Relaxed structures: amorphous B40H31N29 at 2.009 g/cm³

A learned potential made each cell by melting and quenching, and DFT then relaxed it at 0 K.

A cell of the glass, at a fixed density (B51H40N37), relaxed in r2SCAN+rVV10:
128
Lattice="9.7166 0 0 0 9.7166 0 0 0 9.7166" pbc="T T T"
H 0.518 4.178 0.014
B 8.843 5.864 0.045
B 5.194 5.698 0.135
N 3.51 8.296 0.118
B 8.313 2.515 0.221
N 9.242 1.424 0.3
H 1.989 3.048 0.34
N 5.994 4.368 0.258
H 2.454 5.498 0.332
B 2.25 9.348 0.41
H 5.243 3.705 0.541
N 8.034 9.064 0.605
H 4.872 1.959 0.666
H 1.243 8.481 0.659
N 9.352 6.886 0.786
B 1.103 7.121 0.873
B 8.532 0.527 1.165
N 5.05 6.518 1.302
H 7.209 7.113 1.255
B 3.951 7.47 1.323
B 8.185 7.774 1.344
B 2.43 2.59 1.365
N 7.867 3.145 1.437
B 6.939 4.245 1.452
B 4.066 1.997 1.55
B 2.661 0.816 1.66
H 3.903 4.592 1.919
H 0.711 4.806 1.991
B 3.599 3.519 2.315
H 0.298 1.677 2.367
B 1.737 7.339 2.406
B 1.441 1.759 2.521
N 6.691 5.064 2.548
B 5.552 5.955 2.548
N 3.167 7.446 2.499
H 7.027 0.837 2.578
N 8.049 0.97 2.562
B 8.267 2.49 2.678
H 4.839 9.585 2.724
B 4.064 0.773 2.795
B 1.992 3.344 2.898
N 1.057 4.551 2.917
N 8.326 8.088 2.943
B 4.619 2.403 3.207
H 1.575 5.384 3.219
H 7.377 7.873 3.251
B 2.439 0.632 3.403
H 5.763 2.64 3.437
H 0.142 9.673 3.422
B 9.239 7.048 3.518
B 8.685 9.55 3.534
N 0.956 7.364 3.612
B 3.761 7.043 3.75
N 8.621 3.303 3.775
B 9.539 4.533 3.825
B 7.43 5.094 3.82
N 8.757 5.767 3.846
N 4.979 6.298 3.787
H 2.009 9.359 3.838
B 3.302 3.248 4.062
B 1.919 2.132 4.169
H 5.53 8.727 4.278
B 3.594 1.525 4.36
H 3.473 4.133 4.84
B 1.699 7.857 4.787
N 3.046 7.343 4.926
H 0.23 1.184 4.96
H 0.331 4.289 5.023
H 6.098 1.322 5.112
B 9.209 3.129 5.107
N 6.669 4.961 5.057
B 5.427 5.743 5.053
H 6.871 7.48 5.146
B 6.354 8.546 5.11
B 8.007 9.394 5.086
N 0.697 2.074 5.229
H 3.977 1.091 5.392
B 6.627 0.419 5.639
H 7.866 0.708 5.949
N 1.155 8.521 5.936
H 8.467 8.628 5.883
H 0.157 8.68 5.854
B 7.136 4.294 6.223
N 4.673 6.03 6.227
B 3.601 6.979 6.204
N 8.33 3.399 6.288
N 5.941 9.104 6.525
H 2.232 5.255 6.586
H 4.939 9.239 6.639
B 1.028 1.876 6.688
H 5.598 2.23 6.686
H 0.908 4.36 6.774
B 1.493 7.701 7.072
N 2.342 2.056 7.215
N 1.776 4.619 7.248
B 2.794 3.425 7.343
B 5.321 3.121 7.42
N 6.271 4.432 7.413
H 9.287 6.863 7.358
N 2.891 7.401 7.39
B 8.554 2.632 7.495
N 4.076 3.845 7.501
B 4.816 5.216 7.462
H 6.941 7.22 7.515
N 9.672 1.706 7.613
N 0.537 6.829 7.654
B 6.618 8.362 7.677
H 4.753 1.038 7.851
H 7.726 8.971 7.965
B 2.682 0.964 8.141
N 4.044 0.512 8.347
B 1.119 5.695 8.393
H 9.184 4.287 8.506
H 5.686 2.65 8.586
N 7.852 3.007 8.691
B 6.571 3.722 8.667
N 4.498 6.022 8.709
B 3.283 6.948 8.742
N 1.632 0.348 8.906
H 6.953 0.831 8.923
B 0.368 1.077 8.883
N 5.864 8.586 9.037
N 0.063 4.855 9.109
B 4.483 9.101 9.084
B 7.153 9.408 9.207
H 7.71 5.747 9.447
N 2.022 6.258 9.512
H 5.951 7.758 9.624

A cell of the glass, at a fixed density (B52H40N38), relaxed in r2SCAN+rVV10:
130
Lattice="9.7885 0 0 0 9.7885 0 0 0 9.7885" pbc="T T T"
B 2.236 2.185 0.08
B 4.537 1.66 0.206
B 9.738 8.892 0.209
B 5.017 3.936 0.323
H 7.205 7.132 0.273
B 3.258 9.267 0.3
B 5.692 9.48 0.285
H 7.797 9.719 0.306
B 3.184 7.14 0.38
H 5.696 8.162 0.435
N 9.597 0.481 0.51
N 5.734 2.55 0.467
N 6.953 0.424 0.622
N 4.441 0.331 0.654
H 4.123 6.399 0.757
B 0.656 6.595 0.761
H 7.135 4.757 0.899
H 9.709 3.216 0.998
N 0.518 8.018 1.135
N 4.099 4.25 1.366
N 2.364 2.3 1.522
H 5.974 2.464 1.467
N 2.929 8.256 1.464
B 9.703 1.117 1.84
B 9.679 4.026 1.857
B 0.355 5.546 1.948
H 1.207 4.547 2.012
B 3.998 5.655 1.976
B 7.213 0.818 2.118
B 3.262 3.302 2.122
B 1.578 8.149 2.091
H 7.022 5.586 2.183
H 3.695 8.163 2.151
H 6.897 8.529 2.283
B 1.399 1.671 2.418
H 2.886 5.866 2.376
N 8.454 1.442 2.459
H 4.889 0.908 2.902
N 6.636 6.096 2.975
B 5.089 6.489 2.983
N 9.173 3.687 3.175
B 6.089 0.968 3.293
N 9.779 5.972 3.348
H 7.293 6.788 3.329
B 6.636 8.994 3.368
B 8.457 2.524 3.474
N 1.497 7.946 3.478
N 3.295 3.354 3.555
N 1.713 1.534 3.811
H 3.988 3.991 3.928
H 5.795 4.129 3.897
B 5.151 9.673 3.898
B 9.158 4.866 3.993
B 5.843 5.293 3.978
B 5.142 7.933 3.982
H 2.378 8.098 3.951
B 0.599 6.983 4.104
H 7.561 8.885 4.121
H 9.642 0.268 4.158
B 2.79 2.324 4.389
B 0.882 0.663 4.614
B 6.355 1.988 4.618
N 4.178 9.001 4.57
N 7.68 2.619 4.662
H 5.426 2.697 4.773
B 4.95 6.49 4.794
H 6.057 5.805 5.172
N 8.606 4.93 5.338
B 7.852 3.687 5.611
N 0.405 6.961 5.555
B 3.352 9.057 5.714
H 8.224 9.29 5.718
H 6.284 1.291 5.923
B 3.445 1.759 5.872
B 3.782 6.585 5.981
H 1.884 5.27 6.145
B 9.244 5.996 6.146
N 2.81 7.718 6.146
B 1.375 0.494 6.188
H 5.931 8.633 6.151
N 2.95 0.501 6.345
H 4.605 3.442 6.274
B 1.363 7.795 6.265
N 8.123 8.79 6.601
H 0.918 1.505 6.704
N 4.542 2.552 6.778
B 6.823 8.271 6.814
B 6.062 2.074 6.927
N 7.141 3.238 6.903
B 2.684 4.811 6.899
H 8.611 1.48 7.032
H 6.723 6.919 6.999
N 3.864 5.613 7.146
N 0.871 9.025 7.054
N 9.646 3.464 7.316
N 2.411 3.512 7.441
B 8.468 2.566 7.535
H 6.86 4.003 7.519
B 9.229 8.798 7.487
H 4.619 9.651 7.465
N 9.16 5.972 7.602
B 1.103 2.934 7.806
B 3.564 2.786 7.897
H 1.423 9.119 7.913
B 5.044 5.696 8.041
B 9.556 4.692 8.079
B 5.523 0.027 8.204
N 6.243 1.212 8.152
B 6.232 7.017 8.158
H 3.337 8.036 8.175
H 1.777 6.558 8.668
B 8.789 6.859 8.765
N 9.09 8.333 8.814
H 7.737 4.484 8.882
B 5.289 8.253 8.908
N 1.052 2.16 9.045
N 8.26 2.311 9.123
N 5.469 4.807 9.069
N 3.77 8.102 9.099
N 3.522 2.255 9.179
H 0.219 4.639 9.185
N 7.306 6.569 9.219
B 6.891 1.678 9.423
B 9.576 1.642 9.477
B 6.949 5.102 9.54
H 8.307 3.233 9.57
H 2.278 0.022 9.67
H 2.181 5.354 9.685
N 1.958 6.352 9.655
H 9.406 6.32 9.764

A cell of the glass, at a fixed density (B51H40N37), relaxed in r2SCAN+rVV10:
128
Lattice="9.7166 0 0 0 9.7166 0 0 0 9.7166" pbc="T T T"
H 1.395 2.52 0.097
N 6.953 7.718 0.124
N 5.542 5.705 0.319
B 9.202 4.353 0.448
H 2.834 6.677 0.356
N 9.359 8.293 0.375
H 3.461 2.885 0.647
N 5.547 1.963 0.713
B 5.7 7.082 0.676
N 7.598 0.401 0.823
N 3.287 7.482 0.788
B 6.445 3.276 0.904
H 8.37 5.121 0.864
B 7.854 8.651 1.026
B 0.805 2.292 1.114
B 2.232 0.298 1.248
B 5.726 4.715 1.293
B 4.199 2.268 1.38
N 9.498 3.218 1.42
B 0.291 7.829 1.499
H 4.313 0.224 1.558
B 6.607 1.225 1.596
H 3.421 4.863 1.626
H 1.143 5.59 1.649
B 2.344 8.344 1.601
N 3.565 0.873 1.786
N 1.074 1.096 1.868
H 1.458 7.481 1.908
H 5.293 8.641 1.999
N 5.286 7.62 2.117
N 7.164 2.674 2.161
B 3.784 7.096 2.193
B 8.591 2.653 2.383
H 4.376 2.863 2.414
H 5.677 5.064 2.445
N 7.738 7.989 2.409
H 6.134 0.575 2.501
B 3.068 5.535 2.576
N 1.548 5.581 2.578
B 8.968 7.291 2.68
H 3.423 0.814 2.8
H 2.953 8.129 2.797
B 6.556 7.421 2.949
H 6.598 2.836 2.986
B 0.349 0.818 3.118
H 1.88 2.467 3.252
N 9.023 1.796 3.506
H 4.242 4.142 3.633
B 0.646 5.495 3.65
N 9.04 6.156 3.58
H 4.947 0.377 3.697
N 3.524 4.813 3.909
N 0.491 9.328 3.979
H 5.254 2.458 4.132
N 6.654 6.555 4.075
N 2.255 2.635 4.174
B 7.83 5.759 4.229
H 7.225 0.461 4.309
H 9.301 8.987 4.284
H 3.955 5.484 4.539
N 5.08 0.008 4.627
H 5.809 6.278 4.552
B 8.263 1.748 4.748
B 2.404 4.027 4.676
N 2.679 0.195 4.807
N 1.094 4.801 4.837
B 7.651 4.214 4.873
B 1.588 8.982 4.86
B 2.703 1.654 5.057
N 7.277 2.957 5.063
B 6.396 9.708 5.076
B 5.742 2.742 5.175
H 4.47 7.375 5.385
B 3.925 9.653 5.493
H 2.889 3.863 5.844
N 1.632 7.811 5.813
H 2.953 5.82 5.904
N 8.718 1.093 5.989
B 0.456 4.765 6.07
H 0.366 2.891 6.168
N 4.967 2.923 6.306
H 9.043 5.135 6.284
B 2.715 6.872 6.349
B 3.465 2.536 6.388
N 6.789 9.287 6.361
B 0.171 1.757 6.473
B 4.534 7.464 6.589
B 8.013 0.141 6.828
H 8.675 7.684 6.833
H 6.958 6.669 6.871
B 0.98 7.416 7.038
H 1.064 4.481 7.066
B 4.062 9.187 7.057
H 4.097 5.206 7.176
B 5.759 8.592 7.236
N 1.041 1.067 7.318
H 0.771 0.1 7.413
H 7.189 4.557 7.358
B 5.906 6.835 7.474
H 7.238 1.905 7.571
B 5.29 3.536 7.612
N 9.385 7.55 7.554
N 2.835 2.669 7.811
N 2.032 6.716 7.833
B 3.331 7.658 7.892
N 4.282 4.611 7.991
N 6.564 4.243 8.098
B 2.043 1.532 8.207
N 8.41 9.613 8.233
B 2.939 4.038 8.311
H 4.973 2.539 8.432
N 7.118 1.908 8.584
B 1.711 5.251 8.581
B 5.613 5.476 8.556
B 3.352 9.282 8.562
B 5.011 9.639 8.588
B 9.118 8.465 8.663
B 5.882 8.057 8.842
B 5.62 1.516 9.012
H 8.558 3.676 9.04
B 7.802 0.752 9.192
B 7.298 3.358 9.153
H 0.032 6.088 9.241
H 1.375 9.592 9.171
N 2.257 0.385 9.283
N 0.538 5.218 9.399
B 4.212 8.042 9.385
H 7.525 6.945 9.506

A cell of the glass, at a fixed density (B52H40N38), relaxed in r2SCAN+rVV10:
130
Lattice="9.7885 0 0 0 9.7885 0 0 0 9.7885" pbc="T T T"
H 3.952 2.344 0.011
B 6.605 8.147 0.081
N 3.865 6.772 0.226
N 1.78 8.879 0.21
B 1.311 4.005 0.264
N 9.448 0.454 0.398
N 4.225 9.586 0.401
B 2.657 6.074 0.452
B 6.955 2.695 0.597
N 8.398 2.832 0.633
N 5.956 1.59 0.672
B 9.717 2.001 0.715
H 4.055 7.565 0.822
H 6.418 3.737 0.856
B 8.763 4.141 1.118
H 3.825 0.237 1.228
N 0.369 4.517 1.218
N 1.591 6.641 1.211
B 1.243 8.03 1.233
N 6.977 7.939 1.434
H 7.351 0.538 1.481
H 7.947 4.933 1.494
H 6.876 6.949 1.627
B 5.189 1.891 1.849
B 9.322 0.023 1.869
H 4.001 2.108 1.861
B 0.702 5.762 1.862
N 0.109 8.45 2.053
H 5.335 6.241 2.234
H 1.83 1.697 2.329
N 7.847 0.29 2.353
B 0.618 1.817 2.354
H 5.188 9.278 2.492
H 2.985 7.907 2.561
H 7.955 2.577 2.743
B 7.167 8.714 2.681
H 0.373 0.619 2.752
B 9.343 7.531 2.95
H 3.077 4.721 2.96
N 0.017 6.189 3.049
N 5.916 1.926 3.053
B 7.355 1.466 3.273
B 4.885 6.443 3.307
N 5.76 9.054 3.31
B 3.394 7.398 3.55
H 0.602 3.515 3.59
N 0.167 2.592 3.698
N 8.095 7.88 3.707
B 5.393 2.978 3.842
B 3.554 5.478 3.76
H 5.76 0.118 3.867
B 8.426 2.769 3.924
H 4.205 3.014 3.934
B 5.003 7.989 4.073
B 7.54 4.154 4.348
H 2.722 2.366 4.39
N 6.116 4.087 4.376
B 9.697 5.596 4.355
B 7.462 6.723 4.439
H 2.246 0.81 4.498
N 7.771 1.592 4.63
B 5.149 5.237 4.579
N 8.247 5.479 4.79
B 5.893 6.756 4.754
H 3.66 9.699 4.934
N 2.18 1.718 4.972
B 2.305 6.063 4.952
B 2.27 7.684 4.97
H 1.269 8.327 5.006
B 3.659 8.507 4.967
B 0.674 2.094 5.084
B 8.055 8.505 5.115
N 0.995 5.333 5.186
H 7.129 9.193 5.298
B 3.691 5.184 5.469
B 8.302 0.989 5.803
H 0.67 3.165 5.823
H 8.196 5.435 5.823
B 5.017 7.803 5.827
N 9.764 1.021 5.873
H 9.706 7.555 5.916
H 4.472 2.77 5.98
H 3.402 4.163 5.986
H 4.758 1.156 6.087
B 5.007 6.117 6.089
N 8.849 8.061 6.137
B 3.409 6.924 6.225
B 2.743 1.645 6.374
N 4.217 1.924 6.502
B 0.926 4.639 6.494
H 5.537 8.544 6.599
H 9.148 2.616 6.835
N 7.368 0.843 6.989
H 1.92 4.247 7.013
H 5.611 5.713 6.989
B 0.667 0.609 7.086
N 8.316 3.043 7.204
H 3.028 7.023 7.341
N 1.91 1.398 7.428
B 7.181 2.213 7.401
N 9.645 5.048 7.428
B 8.427 4.357 7.661
B 8.696 8.459 7.656
H 1.071 6.899 7.893
B 7.378 9.505 7.905
B 4.741 2.074 7.98
N 6.02 2.838 7.973
B 0.008 6.366 7.983
N 0.237 9.377 7.951
H 3.298 8.895 8.231
H 4.906 0.899 8.301
N 7.31 4.959 8.288
B 6.074 4.209 8.393
N 8.661 7.096 8.451
H 0.352 2.968 8.618
B 7.414 6.357 8.62
B 2.203 1.895 8.841
N 3.612 2.66 8.881
N 4.874 4.835 8.919
B 3.662 4.138 9.121
N 6.579 9.404 9.111
N 6.229 6.92 9.187
B 0.647 9.471 9.327
N 0.951 2.709 9.41
B 5.008 6.212 9.353
B 3.133 9.012 9.403
B 5.504 0.433 9.688
H 8.541 0.361 9.708
H 2.334 1.079 9.665
N 2.52 4.707 9.766

A cell of the glass, at a fixed density (B51H39N36), relaxed in r2SCAN+rVV10:
126
Lattice="9.6726 0 0 0 9.6726 0 0 0 9.6726" pbc="T T T"
N 6.769 1.01 0.039
N 9.099 7.11 0.21
H 3.845 7.397 0.215
B 8.639 8.498 0.222
N 4.193 1.484 0.334
B 9.622 4.271 0.343
H 6.16 8.229 0.441
N 0.163 2.867 0.513
B 5.281 0.489 0.609
H 3.371 1.183 0.861
H 4.68 4.724 1.01
B 7.578 0.815 1.271
N 8.877 4.957 1.382
B 8.877 6.377 1.445
H 6.59 7.026 1.397
B 4.035 7.184 1.399
N 8.348 9.265 1.376
H 0.767 0.433 1.464
H 2.009 5.754 1.506
H 2.237 8.705 1.484
B 0.814 2.51 1.791
B 4.552 5.585 1.807
N 5.31 0.091 2.121
N 1.089 1.159 2.076
B 5.625 6.889 2.067
H 1.313 4.481 2.233
B 2.902 8.064 2.231
B 2.809 6.186 2.272
N 7.248 1.649 2.414
N 1.333 3.545 2.608
B 8.632 4.232 2.6
N 8.698 7.141 2.625
B 8.608 8.573 2.649
H 4.073 3.013 2.683
B 4.668 8.493 2.675
H 1.621 0.797 2.85
B 5.956 1.102 2.926
B 7.939 2.737 3.053
B 5.546 5.618 3.182
H 6.372 4.789 3.324
B 3.956 5.015 3.347
N 3.783 3.49 3.543
B 2.048 7.283 3.53
H 0.912 7.467 3.623
B 2.229 3.39 3.731
N 8.654 5.008 3.811
B 5.708 7.285 3.755
H 8.84 0.556 3.905
B 8.706 6.416 3.86
B 3.098 8.616 3.856
N 8.778 9.223 3.891
H 2.144 2.115 3.958
B 2.68 5.741 4.106
H 2.683 0.022 4.171
N 5.528 1.746 4.162
H 6.764 7.572 4.18
N 7.787 2.911 4.529
B 4.488 6.186 4.641
B 4.441 2.697 4.731
B 4.552 7.994 4.731
B 6.478 2.546 4.87
B 8.279 4.253 4.947
B 2.99 7.261 4.899
B 1.889 4.507 5.108
N 8.79 7.074 5.137
B 9.012 8.52 5.107
B 1.951 2.56 5.19
H 5.062 0.772 5.412
H 9.568 2.014 5.397
H 0.781 4.761 5.428
N 0.839 1.737 5.648
H 5.666 4.424 5.553
N 5.538 3.415 5.671
H 4.806 5.768 5.717
N 3.322 2.263 5.793
H 1.218 7.331 6.019
H 2.618 4.569 6.071
B 0.974 0.452 6.187
H 7.111 0.61 6.174
N 8.291 4.861 6.254
B 8.776 6.24 6.303
N 2.203 7.238 6.256
B 4.989 8.613 6.277
N 9.55 9.166 6.272
N 4.88 0.458 6.37
H 3.382 3.033 6.463
H 6.28 8.484 6.511
H 5.374 3.26 6.677
H 2.377 6.318 6.681
N 2.297 0.032 6.842
B 3.548 1.063 6.785
B 6.272 0.212 6.949
B 2.877 8.338 6.97
H 8.34 2.878 7.439
B 8.06 4.045 7.446
N 9.212 6.909 7.546
N 4.152 8.054 7.468
B 9.33 8.462 7.517
H 3.627 1.503 7.875
H 0.778 8.651 8.239
B 1.686 9.63 8.332
N 7.387 4.606 8.539
B 4.482 5.046 8.541
N 3.107 5.368 8.481
N 8.131 8.754 8.545
N 4.77 3.607 8.598
B 6.829 5.988 8.595
N 5.442 6.183 8.587
H 2.863 6.339 8.59
B 8.074 7.126 8.581
B 4.935 7.621 8.592
B 6.744 9.571 8.558
N 0.859 1.084 8.723
H 5.748 3.405 8.72
B 0.457 6.435 8.815
H 1.461 7.085 8.819
H 9.548 0.893 8.861
B 2.062 4.473 8.856
N 0.706 4.993 9.031
N 2.406 3.087 9.116
H 2.448 9.125 9.106
B 3.812 2.635 9.168
B 1.187 2.315 9.289
N 5.679 8.708 9.348
H 6.74 1.987 9.443
H 7.326 4.087 9.409

A cell of the glass, at a fixed density (B51H40N37), relaxed in r2SCAN+rVV10:
128
Lattice="9.7166 0 0 0 9.7166 0 0 0 9.7166" pbc="T T T"
B 4.571 9.335 0.062
N 4.334 7.815 0.392
N 6.448 4.219 0.829
B 5.397 5.154 0.755
N 0.124 1.631 0.937
B 8.72 2.53 0.926
H 8.63 7.144 1.094
H 9.438 8.922 1.067
H 6.011 1.808 1.306
B 1.168 8.854 1.334
N 4.253 0.368 1.407
B 2.871 3.058 1.419
B 5.142 7.47 1.508
H 3.262 0.381 1.666
H 2.092 3.945 1.658
B 9.347 7.851 1.727
H 2.135 2.048 1.775
N 1.1 7.463 1.787
B 4.978 1.661 1.908
N 5.097 5.984 1.963
B 0.995 1.512 2.122
N 8.243 3.139 2.124
B 6.962 3.705 2.08
H 7.675 6.301 2.099
N 4.131 2.909 2.18
H 4.088 5.884 2.185
N 5.91 8.382 2.293
N 1.438 0.138 2.354
B 5.167 9.606 2.502
H 2.089 5.053 2.555
H 8.467 9.521 2.794
B 1.954 7.122 2.879
N 7.266 6.398 3.038
N 8.506 8.511 2.952
B 5.955 5.639 3.236
N 2.376 5.785 3.197
B 7.01 7.951 3.232
B 4.619 3.595 3.296
N 6.141 4.004 3.319
N 0.622 2.322 3.42
H 1.362 3.032 3.429
B 9.013 3.25 3.441
H 9.451 4.398 3.559
B 2.09 9.502 3.559
B 5.451 0.949 3.736
H 7.996 6.073 3.678
N 2.573 8.149 3.705
H 9.026 8.389 3.826
H 6.609 1.224 3.886
H 4.672 1.743 4.163
H 5.431 6.077 4.205
B 3.137 5.444 4.347
N 3.924 4.22 4.457
N 8.092 2.906 4.599
B 6.756 3.37 4.597
N 2.129 0.705 4.651
B 0.954 1.518 4.66
H 9.652 6.692 4.672
N 6.695 8.433 4.7
H 7.264 9.286 4.735
B 3.233 7.821 4.912
B 5.378 9.436 5.024
H 7.134 5.18 5.075
N 3.276 6.472 5.381
N 3.922 8.916 5.649
N 5.862 3.287 5.739
B 4.715 4.085 5.657
B 9.009 6.759 5.682
N 0.129 1.551 5.801
B 8.555 2.256 5.782
B 7.408 7.613 5.801
B 2.784 0.349 5.949
H 5.793 0.357 5.948
H 4.176 2.009 5.866
B 7.542 5.859 5.917
H 2.228 3.578 6.191
H 9.288 9.21 6.176
N 3.52 1.632 6.56
H 9.571 4.383 6.555
B 8.823 8.216 6.619
H 4.221 8.579 6.567
B 3.671 6.174 6.716
H 5.348 6.789 6.696
B 8.969 5.376 6.809
N 4.2 4.754 6.924
B 0.509 0.727 6.983
N 7.778 2.267 6.968
B 6.488 6.77 6.964
N 1.801 0.023 7.09
B 2.537 2.652 7.074
B 6.41 2.84 7.081
B 2.765 4.252 7.219
H 1.932 5.085 7.333
B 0.06 6.879 7.258
H 1.225 6.948 7.362
B 7.272 8.249 7.433
H 1.519 2.305 7.579
B 7.36 5.391 7.592
B 4.369 1.155 7.738
H 2.831 7.769 7.695
H 6.699 9.256 7.652
N 3.439 6.984 7.863
N 5.526 1.89 7.956
N 6.46 4.166 8.038
B 5.115 4.771 8.123
N 9.57 1.133 8.228
B 8.457 2.037 8.182
B 8.699 7.778 8.292
B 2.394 9.649 8.405
B 8.787 6.015 8.452
B 7.252 6.884 8.545
N 3.78 0.149 8.586
H 6.062 1.488 8.724
B 2.19 3.37 8.697
H 1.118 3.8 8.978
H 0.77 8.684 9.038
B 4.071 6.802 9.132
H 8.967 8.512 9.153
B 7.008 3.7 9.345
N 4.691 5.466 9.281
H 3.985 2.591 9.397
N 8.023 2.713 9.388
H 9.255 5.48 9.409
B 0.428 0.88 9.491
N 1.375 9.366 9.54
H 6.702 6.97 9.591
H 5.758 9.509 9.598
N 3.06 2.909 9.672
